Relaxed structures: RuZn4Cd2

In RuZn4Cd2, every Ru atom was replaced by Mn or Mo. Each began in the structure of RuZn4Cd2, and the atoms and the lattice relaxed within its symmetry.

RuZn4Cd2 (I4/mmm), relaxed in optB86b-vdW (VASP):
{"group": "I4/mmm", "cell": {"a": 5.51, "c": 7.876}, "sites": [["Cd", "4c", 0, 0.5, 0], ["Ru", "2a", 0, 0, 0], ["Zn", "8f", 0.25, 0.25, 0.25]]}

RuZn4Cd2 (I4/mmm), relaxed in r2SCAN+rVV10 (our DFT code):
{"group": "I4/mmm", "cell": {"a": 5.465, "c": 7.786}, "sites": [["Cd", "4c", 0, 0.5, 0], ["Ru", "2a", 0, 0, 0], ["Zn", "8f", 0.25, 0.25, 0.25]]}

MnZn4Cd2 (I4/mmm), spin-polarized, not the ground state, relaxed in PBEsol (our DFT code):
{"group": "I4/mmm", "cell": {"a": 5.373, "c": 7.779}, "sites": [["Cd", "4c", 0, 0.5, 0], ["Mn", "2a", 0, 0, 0], ["Zn", "8f", 0.25, 0.25, 0.25]]}

MnZn4Cd2 (I4/mmm), spin-polarized, not the ground state, relaxed in r2SCAN+rVV10 (our DFT code):
{"group": "I4/mmm", "cell": {"a": 5.458, "c": 8.071}, "sites": [["Cd", "4c", 0, 0.5, 0], ["Mn", "2a", 0, 0, 0], ["Zn", "8f", 0.25, 0.25, 0.25]]}

MnZn4Cd2 (I4/mmm), spin-polarized, not the ground state, relaxed in HSE06 (our DFT code):
{"group": "I4/mmm", "cell": {"a": 5.59, "c": 8.43}, "sites": [["Cd", "4c", 0, 0.5, 0], ["Mn", "2a", 0, 0, 0], ["Zn", "8f", 0.25, 0.25, 0.25]]}

MoZn4Cd2 (I4/mmm), relaxed in PBEsol (our DFT code):
{"group": "I4/mmm", "cell": {"a": 5.579, "c": 7.82}, "sites": [["Cd", "4c", 0, 0.5, 0], ["Mo", "2a", 0, 0, 0], ["Zn", "8f", 0.25, 0.25, 0.25]]}

MoZn4Cd2 (I4/mmm), relaxed in optB86b-vdW (VASP):
{"group": "I4/mmm", "cell": {"a": 5.635, "c": 7.904}, "sites": [["Cd", "4c", 0, 0.5, 0], ["Mo", "2a", 0, 0, 0], ["Zn", "8f", 0.25, 0.25, 0.25]]}

MoZn4Cd2 (I4/mmm), relaxed in r2SCAN+rVV10 (our DFT code):
{"group": "I4/mmm", "cell": {"a": 5.605, "c": 7.801}, "sites": [["Cd", "4c", 0, 0.5, 0], ["Mo", "2a", 0, 0, 0], ["Zn", "8f", 0.25, 0.25, 0.25]]}

MoZn4Cd2 (I4/mmm), relaxed in HSE06 (our DFT code):
{"group": "I4/mmm", "cell": {"a": 5.643, "c": 7.973}, "sites": [["Cd", "4c", 0, 0.5, 0], ["Mo", "2a", 0, 0, 0], ["Zn", "8f", 0.25, 0.25, 0.25]]}
